Relaxed structures: P63/mmc Ti2InN(0001) on P21/c LaTaO4(100)

10 cells of Ti2InN(0001) on 2 of LaTaO4(100), with [1-100] along [010]; the film is strained by +4.8% and +1.8% in the plane and −2.0% along its normal. The learned potential PET-MAD placed the film on the substrate, for up to three pairs of terminations. DFT then relaxed up to 6 Å on each side of the interface, with the rest of the substrate held and the rest of the film rigid, and the same atoms of each slab alone.

The interface (20 In, 24 La, 20 N, 96 O, 24 Ta and 40 Ti atoms), relaxed in r2SCAN+rVV10:
224
Lattice="5.5612 0 0 0 15.5979 0 0 0 48" pbc="T T F"
O 0.044 1.826 7.168
O 2.738 5.723 7.168
O 0.044 9.625 7.168
O 2.738 13.522 7.168
O 2.841 1.549 7.484
O 5.502 5.449 7.484
O 2.841 9.348 7.484
O 5.502 13.248 7.484
La 4.105 3.585 7.78
La 4.237 7.484 7.788
La 4.105 11.384 7.78
La 4.237 15.283 7.788
Ta 1.314 1.712 8.595
Ta 1.468 5.61 8.596
Ta 1.314 9.511 8.595
Ta 1.468 13.409 8.596
O 1.811 3.674 8.689
O 0.972 7.573 8.686
O 1.811 11.473 8.689
O 0.972 15.372 8.686
O 5.115 2.254 9.617
O 3.227 6.155 9.618
O 5.115 10.053 9.617
O 3.227 13.954 9.618
O 2.341 1.475 10.327
O 0.441 5.376 10.328
O 2.341 9.274 10.327
O 0.441 13.175 10.328
O 4.637 0.027 11.218
Ta 4.073 1.917 11.237
O 3.706 3.927 11.219
Ta 4.27 5.817 11.238
O 4.637 7.826 11.218
Ta 4.073 9.716 11.237
O 3.706 11.726 11.219
Ta 4.27 13.617 11.238
La 1.271 0.104 12.547
O 5.506 2.197 12.498
La 1.509 4.004 12.547
O 2.836 6.096 12.498
La 1.271 7.903 12.547
O 5.506 9.996 12.498
La 1.509 11.803 12.547
O 2.836 13.895 12.498
O 2.873 1.884 12.84
O 5.469 5.783 12.84
O 2.873 9.683 12.84
O 5.469 13.582 12.84
O 0.092 0.253 14.591
O 2.689 4.153 14.591
O 0.092 8.052 14.591
O 2.689 11.952 14.591
La 4.052 2.033 14.884
O 0.056 3.839 14.933
La 4.29 5.932 14.884
O 2.725 7.739 14.933
La 4.052 9.832 14.884
O 0.056 11.639 14.933
La 4.29 13.731 14.884
O 2.725 15.538 14.933
Ta 1.301 0.177 16.196
O 1.86 2.111 16.201
Ta 1.479 4.077 16.196
O 0.921 6.011 16.201
Ta 1.301 7.976 16.196
O 1.86 9.91 16.201
Ta 1.479 11.876 16.196
O 0.921 13.809 16.201
O 5.09 0.714 17.045
O 3.252 4.613 17.045
O 5.09 8.512 17.045
O 3.252 12.412 17.045
O 0.471 3.814 17.852
O 2.31 7.713 17.852
O 0.471 11.613 17.852
O 2.31 15.512 17.852
Ta 4.082 0.451 18.701
O 3.702 2.416 18.696
Ta 4.26 4.35 18.701
O 4.64 6.316 18.696
Ta 4.082 8.249 18.701
O 3.702 10.215 18.696
Ta 4.26 12.149 18.701
O 4.64 14.115 18.696
O 5.506 0.688 19.965
La 1.509 2.494 20.013
O 2.836 4.587 19.965
La 1.271 6.394 20.013
O 5.506 8.487 19.965
La 1.509 10.293 20.013
O 2.836 12.386 19.965
La 1.271 14.193 20.013
O 2.873 0.375 20.306
O 5.469 4.274 20.306
O 2.873 8.174 20.306
O 5.469 12.073 20.306
O 2.689 2.643 22.057
O 0.092 6.543 22.057
O 2.689 10.442 22.057
O 0.092 14.342 22.057
La 4.052 0.524 22.35
O 0.056 2.33 22.399
La 4.29 4.423 22.35
O 2.725 6.23 22.399
La 4.052 8.323 22.35
O 0.056 10.129 22.399
La 4.29 12.222 22.35
O 2.725 14.029 22.399
Ta 1.281 6.462 23.641
Ta 1.472 10.344 23.636
Ta 1.331 14.221 23.647
Ta 1.471 2.554 23.714
O 1.009 4.503 23.717
O 1.817 8.397 23.722
O 0.935 12.277 23.656
O 1.739 0.567 23.755
O 5.133 6.723 24.666
O 3.058 10.797 24.776
O 2.964 2.798 24.932
O 5.51 14.427 25.046
O 2.628 13.92 25.13
O 0.349 10.168 25.257
O 0.283 2.439 25.381
O 2.276 6.322 25.363
O 3.906 0.571 26.255
O 4.22 4.543 26.328
Ta 4.076 6.449 26.313
O 3.83 8.438 26.26
Ta 4.192 10.355 26.346
O 4.484 12.312 26.517
Ta 4.133 14.26 26.46
La 1.401 0.488 26.578
Ta 4.186 2.553 26.633
La 1.334 4.424 26.613
La 1.369 12.263 26.582
La 1.373 8.399 26.717
O 0.181 6.495 27.405
O 2.419 2.367 27.576
O 2.721 10.544 27.661
O 2.558 14.129 27.653
O 5.498 10.098 27.761
O 5.392 14.355 27.993
O 5.322 1.732 28.093
O 3.098 6.463 28.114
Ti 5.365 6.436 29.415
Ti 5.381 0.278 29.529
Ti 2.61 1.874 29.528
Ti 5.396 3.277 29.519
Ti 2.599 4.994 29.623
Ti 5.513 9.588 29.608
Ti 2.546 11.181 29.582
Ti 5.429 12.836 29.598
Ti 2.555 14.36 29.585
Ti 2.562 7.906 29.662
N 4.46 11.191 30.521
N 1.67 0.299 30.649
N 4.412 1.825 30.636
N 1.681 3.38 30.608
N 4.506 4.915 30.561
N 1.596 6.452 30.623
N 4.508 8.039 30.552
N 1.71 9.582 30.642
N 4.395 14.344 30.609
N 1.674 12.765 30.654
Ti 3.544 9.615 31.618
Ti 3.528 12.742 31.632
Ti 3.524 0.291 31.669
Ti 0.736 1.832 31.663
Ti 3.535 3.401 31.657
Ti 0.732 4.926 31.659
Ti 3.543 6.485 31.661
Ti 0.744 8.004 31.687
Ti 0.73 11.179 31.656
Ti 0.711 14.331 31.668
In 5.367 0.266 34.022
In 2.586 1.826 34.022
In 5.367 3.385 34.022
In 2.586 4.945 34.022
In 5.367 6.505 34.022
In 2.586 8.065 34.022
In 5.367 9.624 34.022
In 2.586 11.184 34.022
In 5.367 12.744 34.022
In 2.586 14.304 34.022
Ti 3.515 0.261 36.355
Ti 0.734 1.82 36.355
Ti 3.515 3.38 36.355
Ti 0.734 4.94 36.355
Ti 3.515 6.5 36.355
Ti 0.734 8.059 36.355
Ti 3.515 9.619 36.355
Ti 0.734 11.179 36.355
Ti 3.515 12.739 36.355
Ti 0.734 14.299 36.355
N 1.663 0.261 37.407
N 4.444 1.821 37.407
N 1.663 3.38 37.407
N 4.444 4.94 37.407
N 1.663 6.5 37.407
N 4.444 8.06 37.407
N 1.663 9.619 37.407
N 4.444 11.179 37.407
N 1.663 12.739 37.407
N 4.444 14.299 37.407
Ti 5.374 0.259 38.46
Ti 2.594 1.818 38.46
Ti 5.374 3.378 38.46
Ti 2.594 4.938 38.46
Ti 5.374 6.498 38.46
Ti 2.594 8.057 38.46
Ti 5.374 9.617 38.46
Ti 2.594 11.177 38.46
Ti 5.374 12.737 38.46
Ti 2.594 14.297 38.46
In 3.532 0.248 40.884
In 0.751 1.808 40.884
In 3.532 3.368 40.884
In 0.751 4.928 40.884
In 3.532 6.487 40.884
In 0.751 8.047 40.884
In 3.532 9.607 40.884
In 0.751 11.167 40.884
In 3.532 12.727 40.884
In 0.751 14.286 40.884

The strained slab of P63/mmc Ti2InN(0001) alone (20 In, 20 N and 40 Ti atoms), relaxed in r2SCAN+rVV10:
80
Lattice="5.5612 0 0 0 15.5979 0 0 0 25.6" pbc="T T F"
Ti 5.383 0.171 7.102
Ti 2.601 1.731 7.102
Ti 5.382 3.289 7.102
Ti 2.604 4.85 7.102
Ti 5.381 6.411 7.102
Ti 2.601 7.969 7.102
Ti 5.383 9.53 7.102
Ti 2.601 11.089 7.102
Ti 5.382 12.648 7.102
Ti 2.602 14.208 7.102
N 1.68 0.171 8.149
N 4.46 1.731 8.149
N 1.68 3.291 8.149
N 4.461 4.85 8.149
N 1.679 6.41 8.149
N 4.46 7.97 8.149
N 1.68 9.53 8.149
N 4.46 11.089 8.149
N 1.68 12.649 8.149
N 4.46 14.209 8.149
Ti 3.534 0.171 9.218
Ti 0.754 1.731 9.218
Ti 3.534 3.291 9.218
Ti 0.754 4.851 9.218
Ti 3.534 6.41 9.218
Ti 0.754 7.97 9.218
Ti 3.534 9.53 9.218
Ti 0.754 11.09 9.218
Ti 3.534 12.649 9.218
Ti 0.754 14.209 9.218
In 5.382 0.173 11.583
In 2.602 1.733 11.583
In 5.382 3.293 11.583
In 2.602 4.852 11.583
In 5.382 6.412 11.583
In 2.602 7.972 11.583
In 5.382 9.532 11.583
In 2.602 11.091 11.583
In 5.382 12.651 11.583
In 2.602 14.211 11.583
Ti 3.53 0.168 13.916
Ti 0.749 1.728 13.916
Ti 3.53 3.287 13.916
Ti 0.749 4.847 13.916
Ti 3.53 6.407 13.916
Ti 0.749 7.967 13.916
Ti 3.53 9.527 13.916
Ti 0.749 11.086 13.916
Ti 3.53 12.646 13.916
Ti 0.749 14.206 13.916
N 1.679 0.168 14.968
N 4.459 1.728 14.968
N 1.679 3.288 14.968
N 4.459 4.847 14.968
N 1.679 6.407 14.968
N 4.459 7.967 14.968
N 1.679 9.527 14.968
N 4.459 11.086 14.968
N 1.679 12.646 14.968
N 4.459 14.206 14.968
Ti 5.389 0.166 16.021
Ti 2.609 1.726 16.021
Ti 5.389 3.285 16.021
Ti 2.609 4.845 16.021
Ti 5.389 6.405 16.021
Ti 2.609 7.965 16.021
Ti 5.389 9.524 16.021
Ti 2.609 11.084 16.021
Ti 5.389 12.644 16.021
Ti 2.609 14.204 16.021
In 3.547 0.155 18.445
In 0.766 1.715 18.445
In 3.547 3.275 18.445
In 0.766 4.835 18.445
In 3.547 6.395 18.445
In 0.766 7.955 18.445
In 3.547 9.514 18.445
In 0.766 11.074 18.445
In 3.547 12.634 18.445
In 0.766 14.194 18.445
